Relaxed structures: Fm-3m PbS(100) on R-3m GaGeTe(0001)

5 cells of PbS(100) on 6 of GaGeTe(0001), with [011] along [1-210]; the film is strained by +0.2% and −3.6% in the plane and +0.7% along its normal. The learned potential PET-MAD placed the film on the substrate, for up to three pairs of terminations. DFT then relaxed up to 6 Å on each side of the interface, with the rest of the substrate held and the rest of the film rigid, and the same atoms of each slab alone.

The interface (24 Ga, 24 Ge, 40 Pb, 40 S and 24 Te atoms), relaxed in r2SCAN+rVV10:
152
Lattice="4.0539 0 0 0 21.0645 0 0 0 57.6" pbc="T T F"
Te 0.008 0.002 6.62
Te 2.035 3.513 6.62
Te 0.008 7.024 6.62
Te 2.035 10.535 6.62
Te 0.008 14.045 6.62
Te 2.035 17.556 6.62
Ga 2.033 1.173 7.877
Ga 0.006 4.684 7.877
Ga 2.033 8.194 7.877
Ga 0.006 11.705 7.877
Ga 2.033 15.216 7.877
Ga 0.006 18.727 7.877
Ge 2.028 1.17 10.3
Ge 0.001 4.681 10.3
Ge 2.028 8.192 10.3
Ge 0.001 11.702 10.3
Ge 2.028 15.213 10.3
Ge 0.001 18.724 10.3
Ge 0 2.341 11.112
Ge 2.027 5.851 11.112
Ge 0 9.362 11.112
Ge 2.027 12.873 11.112
Ge 0 16.384 11.112
Ge 2.027 19.894 11.112
Ga 0 2.341 13.536
Ga 2.027 5.851 13.536
Ga 0 9.362 13.536
Ga 2.027 12.873 13.536
Ga 0 16.384 13.536
Ga 2.027 19.894 13.536
Te 0 0 14.796
Te 2.027 3.511 14.796
Te 0 7.021 14.796
Te 2.027 10.532 14.796
Te 0 14.043 14.796
Te 2.027 17.554 14.796
Te 0 2.341 18.362
Te 2.027 5.851 18.362
Te 0 9.362 18.362
Te 2.027 12.873 18.362
Te 0 16.384 18.362
Te 2.027 19.894 18.362
Ga 0 0 19.622
Ga 2.027 3.511 19.622
Ga 0 7.021 19.622
Ga 2.027 10.532 19.622
Ga 0 14.043 19.622
Ga 2.027 17.554 19.622
Ge 0 0 22.047
Ge 2.027 3.511 22.047
Ge 0 7.021 22.047
Ge 2.027 10.532 22.047
Ge 0 14.043 22.047
Ge 2.027 17.554 22.047
Ge 2.027 1.174 22.849
Ge 0 4.681 22.837
Ge 2.027 8.194 22.847
Ge 0 11.703 22.847
Ge 2.027 15.213 22.853
Ge 0 18.728 22.854
Ga 2.027 1.19 25.277
Ga 0 4.686 25.258
Ga 2.026 8.196 25.273
Ga 4.052 11.704 25.276
Ga 2.027 15.204 25.288
Ga 4.053 18.755 25.289
Te 4.053 2.353 26.541
Te 2.028 5.851 26.515
Te 4.052 9.361 26.539
Te 0 16.395 26.53
Te 2.026 12.864 26.552
Te 2.026 19.926 26.555
Pb 4.01 12.263 30.022
Pb 4.01 20.676 30.018
S 1.983 1.733 30.11
Pb 4.008 3.834 30.057
Pb 4.007 8.041 30.072
S 1.983 10.157 30.112
S 1.983 14.384 30.13
Pb 4.009 16.47 30.134
S 1.982 18.573 30.139
S 1.981 5.947 30.201
S 4.009 3.83 32.85
S 4.009 12.267 32.816
S 4.009 20.687 32.811
Pb 1.982 1.728 32.911
S 4.009 8.06 32.866
Pb 1.982 10.159 32.916
Pb 1.982 14.365 32.939
S 4.01 16.477 32.947
Pb 1.982 18.588 32.942
Pb 1.982 5.942 32.957
S 1.982 1.733 36.008
Pb 4.009 3.84 36.008
S 1.982 5.946 36.008
Pb 4.009 8.053 36.008
S 1.982 10.159 36.008
Pb 4.009 12.265 36.008
S 1.982 14.372 36.008
Pb 4.009 16.478 36.008
S 1.982 18.585 36.008
Pb 4.009 20.691 36.008
Pb 1.982 1.733 39.001
S 4.009 3.84 39.001
Pb 1.982 5.946 39.001
S 4.009 8.053 39.001
Pb 1.982 10.159 39.001
S 4.009 12.265 39.001
Pb 1.982 14.372 39.001
S 4.009 16.478 39.001
Pb 1.982 18.585 39.001
S 4.009 20.691 39.001
S 1.982 1.733 41.993
Pb 4.009 3.84 41.993
S 1.982 5.946 41.993
Pb 4.009 8.053 41.993
S 1.982 10.159 41.993
Pb 4.009 12.265 41.993
S 1.982 14.372 41.993
Pb 4.009 16.478 41.993
S 1.982 18.585 41.993
Pb 4.009 20.691 41.993
Pb 1.982 1.733 44.986
S 4.009 3.84 44.986
Pb 1.982 5.946 44.986
S 4.009 8.053 44.986
Pb 1.982 10.159 44.986
S 4.009 12.265 44.986
Pb 1.982 14.372 44.986
S 4.009 16.478 44.986
Pb 1.982 18.585 44.986
S 4.009 20.691 44.986
Pb 4.013 3.84 48.093
Pb 4.013 8.053 48.093
Pb 4.013 12.265 48.093
Pb 4.013 16.478 48.093
Pb 4.013 20.691 48.093
S 1.987 1.732 48.15
S 1.987 5.945 48.15
S 1.987 10.158 48.15
S 1.987 14.371 48.15
S 1.987 18.584 48.15
S 4.01 3.842 50.881
S 4.01 8.055 50.881
S 4.01 12.268 50.881
S 4.01 16.481 50.881
S 4.01 20.694 50.881
Pb 1.983 1.729 50.951
Pb 1.983 5.942 50.951
Pb 1.983 10.155 50.951
Pb 1.983 14.368 50.951
Pb 1.983 18.581 50.951

The strained slab of Fm-3m PbS(100) alone (40 Pb and 40 S atoms), relaxed in r2SCAN+rVV10:
80
Lattice="4.0539 0 0 0 21.0645 0 0 0 34.56" pbc="T T F"
Pb 4.014 3.833 6.825
Pb 4.014 8.045 6.825
Pb 4.014 12.258 6.825
Pb 4.014 16.471 6.825
Pb 4.014 20.684 6.825
S 1.987 1.734 6.896
S 1.987 5.947 6.896
S 1.987 10.16 6.896
S 1.987 14.373 6.896
S 1.987 18.586 6.896
S 4.011 3.841 9.626
S 4.011 8.053 9.626
S 4.011 12.266 9.626
S 4.011 16.479 9.626
S 4.011 20.692 9.626
Pb 1.983 1.735 9.683
Pb 1.983 5.948 9.683
Pb 1.983 10.161 9.683
Pb 1.983 14.373 9.683
Pb 1.983 18.586 9.683
S 1.981 1.734 12.792
Pb 4.008 3.84 12.792
S 1.981 5.947 12.792
Pb 4.008 8.053 12.792
S 1.981 10.159 12.792
Pb 4.008 12.266 12.792
S 1.981 14.372 12.792
Pb 4.008 16.479 12.792
S 1.981 18.585 12.792
Pb 4.008 20.692 12.792
Pb 1.981 1.734 15.784
S 4.008 3.84 15.784
Pb 1.981 5.947 15.784
S 4.008 8.053 15.784
Pb 1.981 10.159 15.784
S 4.008 12.266 15.784
Pb 1.981 14.372 15.784
S 4.008 16.479 15.784
Pb 1.981 18.585 15.784
S 4.008 20.692 15.784
S 1.981 1.734 18.777
Pb 4.008 3.84 18.777
S 1.981 5.947 18.777
Pb 4.008 8.053 18.777
S 1.981 10.159 18.777
Pb 4.008 12.266 18.777
S 1.981 14.372 18.777
Pb 4.008 16.479 18.777
S 1.981 18.585 18.777
Pb 4.008 20.692 18.777
Pb 1.981 1.734 21.769
S 4.008 3.84 21.769
Pb 1.981 5.947 21.769
S 4.008 8.053 21.769
Pb 1.981 10.159 21.769
S 4.008 12.266 21.769
Pb 1.981 14.372 21.769
S 4.008 16.479 21.769
Pb 1.981 18.585 21.769
S 4.008 20.692 21.769
S 1.986 1.733 24.934
Pb 4.012 3.84 24.876
S 1.986 5.946 24.934
Pb 4.012 8.053 24.876
S 1.986 10.159 24.934
Pb 4.012 12.266 24.876
S 1.986 14.371 24.934
Pb 4.012 16.479 24.876
S 1.986 18.584 24.934
Pb 4.012 20.692 24.876
Pb 1.982 1.73 27.735
S 4.009 3.842 27.665
Pb 1.982 5.943 27.735
S 4.009 8.055 27.665
Pb 1.982 10.155 27.735
S 4.009 12.268 27.665
Pb 1.982 14.368 27.735
S 4.009 16.481 27.665
Pb 1.982 18.581 27.735
S 4.009 20.694 27.665
